Relaxed crystal structures

TaCrC (R-3m), relaxed in r2SCAN:
{"group": "R-3m", "cell": {"a": 3.052, "c": 27.819}, "sites": [["Ta", "6c", 0, 0, 0.1227], ["Cr", "6c", 0, 0, 0.2932], ["C", "6c", 0, 0, 0.4092]]}

TaCrC (P4/nmm), relaxed in r2SCAN:
{"group": "P4/nmm", "origin": 2, "cell": {"a": 3.121, "c": 7.327}, "sites": [["Cr", "2c", 0.25, 0.25, 0.0802], ["C", "2c", 0.25, 0.25, 0.3538], ["Ta", "2c", 0.25, 0.25, 0.6483]]}

TaCrC (P4/nmm), relaxed in r2SCAN:
{"group": "P4/nmm", "origin": 2, "cell": {"a": 3.122, "c": 96.601}, "sites": [["Cr", "2c", 0.25, 0.25, 0.0076], ["Cr", "2c", 0.75, 0.75, 0.0229], ["Cr", "2c", 0.25, 0.25, 0.0382], ["Cr", "2c", 0.75, 0.75, 0.0534], ["Cr", "2c", 0.25, 0.25, 0.0687], ["Cr", "2c", 0.75, 0.75, 0.084], ["Cr", "2c", 0.25, 0.25, 0.0992], ["Cr", "2c", 0.75, 0.75, 0.1145], ["Cr", "2c", 0.25, 0.25, 0.1298], ["Cr", "2c", 0.75, 0.75, 0.1451], ["Cr", "2c", 0.25, 0.25, 0.1601], ["Cr", "2c", 0.75, 0.75, 0.1758], ["Cr", "2c", 0.25, 0.25, 0.1897], ["C", "2c", 0.25, 0.25, 0.2104], ["Ta", "2c", 0.75, 0.75, 0.2099], ["C", "2c", 0.75, 0.75, 0.2329], ["Ta", "2c", 0.25, 0.25, 0.2328], ["C", "2c", 0.25, 0.25, 0.256], ["Ta", "2c", 0.75, 0.75, 0.2566], ["C", "2c", 0.75, 0.75, 0.2795], ["Ta", "2c", 0.25, 0.25, 0.2793], ["C", "2c", 0.25, 0.25, 0.3027], ["Ta", "2c", 0.75, 0.75, 0.3025], ["C", "2c", 0.75, 0.75, 0.3257], ["Ta", "2c", 0.25, 0.25, 0.3261], ["C", "2c", 0.25, 0.25, 0.3492], ["Ta", "2c", 0.75, 0.75, 0.3489], ["C", "2c", 0.75, 0.75, 0.3723], ["Ta", "2c", 0.25, 0.25, 0.3723], ["C", "2c", 0.25, 0.25, 0.3954], ["Ta", "2c", 0.75, 0.75, 0.3957], ["C", "2c", 0.75, 0.75, 0.4189], ["Ta", "2c", 0.25, 0.25, 0.4186], ["C", "2c", 0.25, 0.25, 0.4419], ["Ta", "2c", 0.75, 0.75, 0.442], ["C", "2c", 0.75, 0.75, 0.4651], ["Ta", "2c", 0.25, 0.25, 0.4652], ["C", "2c", 0.25, 0.25, 0.4885], ["Ta", "2c", 0.75, 0.75, 0.4882]]}

TaCrC (Pmmn), relaxed in r2SCAN:
{"group": "Pmmn", "origin": 2, "cell": {"a": 3.126, "b": 4.4, "c": 26.869}, "sites": [["Cr", "2a", 0.25, 0.25, 0.0004], ["Cr", "2b", 0.25, 0.75, 0.0759], ["Cr", "2b", 0.75, 0.25, 0.0771], ["Cr", "2a", 0.25, 0.25, 0.1592], ["Cr", "2a", 0.75, 0.75, 0.1489], ["C", "2a", 0.25, 0.25, 0.2344], ["Ta", "2b", 0.25, 0.75, 0.237], ["C", "2a", 0.75, 0.75, 0.2922], ["Ta", "2b", 0.75, 0.25, 0.2922], ["C", "2a", 0.25, 0.25, 0.3523], ["Ta", "2b", 0.25, 0.75, 0.3515], ["C", "2a", 0.75, 0.75, 0.411], ["Ta", "2b", 0.75, 0.25, 0.4117], ["C", "2a", 0.25, 0.25, 0.4704], ["Ta", "2b", 0.25, 0.75, 0.4712]]}

TaCrC (Cm), relaxed in r2SCAN:
{"group": "Cm", "cell": {"a": 5.286, "b": 3.082, "c": 14.085, "beta": 94.01}, "sites": [["Ta", "2a", 0, 0, 0], ["Ta", "2a", 0.2962, 0, 0.8089], ["Ta", "2a", 0.595, 0, 0.6295], ["Cr", "2a", 0.3381, 0, 0.3127], ["Cr", "2a", 0.7016, 0, 0.1624], ["Cr", "2a", 0.8632, 0, 0.4593], ["C", "2a", 0.3531, 0, 0.0961], ["C", "2a", 0.6486, 0, 0.905], ["C", "2a", 0.9451, 0, 0.7171]]}

TaCrC (P4/mmm), relaxed in r2SCAN:
{"group": "P4/mmm", "cell": {"a": 3.103, "c": 11.157}, "sites": [["Cr", "1c", 0.5, 0.5, 0], ["Cr", "2g", 0, 0, 0.1235], ["C", "2g", 0, 0, 0.3044], ["Ta", "2h", 0.5, 0.5, 0.2959], ["Ta", "1b", 0, 0, 0.5], ["C", "1d", 0.5, 0.5, 0.5]]}

Ta2Cr3C2 (I4/mmm), relaxed in r2SCAN:
{"group": "I4/mmm", "cell": {"a": 3.106, "c": 17.945}, "sites": [["Cr", "2a", 0, 0, 0], ["Cr", "4e", 0, 0, 0.4225], ["C", "4e", 0, 0, 0.3097], ["Ta", "4e", 0, 0, 0.1896]]}

TaCrC (P4/mmm), relaxed in r2SCAN:
{"group": "P4/mmm", "cell": {"a": 3.101, "c": 14.679}, "sites": [["C", "1a", 0, 0, 0], ["Ta", "1c", 0.5, 0.5, 0], ["Cr", "2g", 0, 0, 0.1353], ["Cr", "2h", 0.5, 0.5, 0.2138], ["C", "2h", 0.5, 0.5, 0.3506], ["Ta", "2g", 0, 0, 0.3453], ["Ta", "1d", 0.5, 0.5, 0.5], ["C", "1b", 0, 0, 0.5]]}

TaCrC (P4/nmm), no spin, relaxed in r2SCAN:
{"group": "P4/nmm", "origin": 2, "cell": {"a": 3.086, "c": 93.517}, "sites": [["Cr", "2c", 0.25, 0.25, 0.0072], ["Cr", "2c", 0.75, 0.75, 0.0216], ["Cr", "2c", 0.25, 0.25, 0.036], ["Cr", "2c", 0.75, 0.75, 0.0504], ["Cr", "2c", 0.25, 0.25, 0.0648], ["Cr", "2c", 0.75, 0.75, 0.0792], ["Cr", "2c", 0.25, 0.25, 0.0936], ["Cr", "2c", 0.75, 0.75, 0.1081], ["Cr", "2c", 0.25, 0.25, 0.1224], ["Cr", "2c", 0.75, 0.75, 0.1371], ["Cr", "2c", 0.25, 0.25, 0.151], ["Cr", "2c", 0.75, 0.75, 0.1664], ["Cr", "2c", 0.25, 0.25, 0.1791], ["C", "2c", 0.25, 0.25, 0.2], ["Ta", "2c", 0.75, 0.75, 0.1992], ["C", "2c", 0.75, 0.75, 0.2234], ["Ta", "2c", 0.25, 0.25, 0.2233], ["C", "2c", 0.25, 0.25, 0.2473], ["Ta", "2c", 0.75, 0.75, 0.2481], ["C", "2c", 0.75, 0.75, 0.2718], ["Ta", "2c", 0.25, 0.25, 0.2714], ["C", "2c", 0.25, 0.25, 0.2957], ["Ta", "2c", 0.75, 0.75, 0.2955], ["C", "2c", 0.75, 0.75, 0.3195], ["Ta", "2c", 0.25, 0.25, 0.32], ["C", "2c", 0.25, 0.25, 0.3439], ["Ta", "2c", 0.75, 0.75, 0.3435], ["C", "2c", 0.75, 0.75, 0.3677], ["Ta", "2c", 0.25, 0.25, 0.3678], ["C", "2c", 0.25, 0.25, 0.3917], ["Ta", "2c", 0.75, 0.75, 0.392], ["C", "2c", 0.75, 0.75, 0.416], ["Ta", "2c", 0.25, 0.25, 0.4156], ["C", "2c", 0.25, 0.25, 0.4398], ["Ta", "2c", 0.75, 0.75, 0.4401], ["C", "2c", 0.75, 0.75, 0.4639], ["Ta", "2c", 0.25, 0.25, 0.464], ["C", "2c", 0.25, 0.25, 0.4881], ["Ta", "2c", 0.75, 0.75, 0.4877]]}

TaCrC (P4/nmm), relaxed in r2SCAN:
{"group": "P4/nmm", "origin": 2, "cell": {"a": 3.118, "c": 14.833}, "sites": [["Cr", "2c", 0.75, 0.75, 0.0527], ["Cr", "2c", 0.25, 0.25, 0.1411], ["C", "2c", 0.25, 0.25, 0.2762], ["Ta", "2c", 0.75, 0.75, 0.2746], ["Ta", "2c", 0.25, 0.25, 0.4224], ["C", "2c", 0.75, 0.75, 0.4238]]}
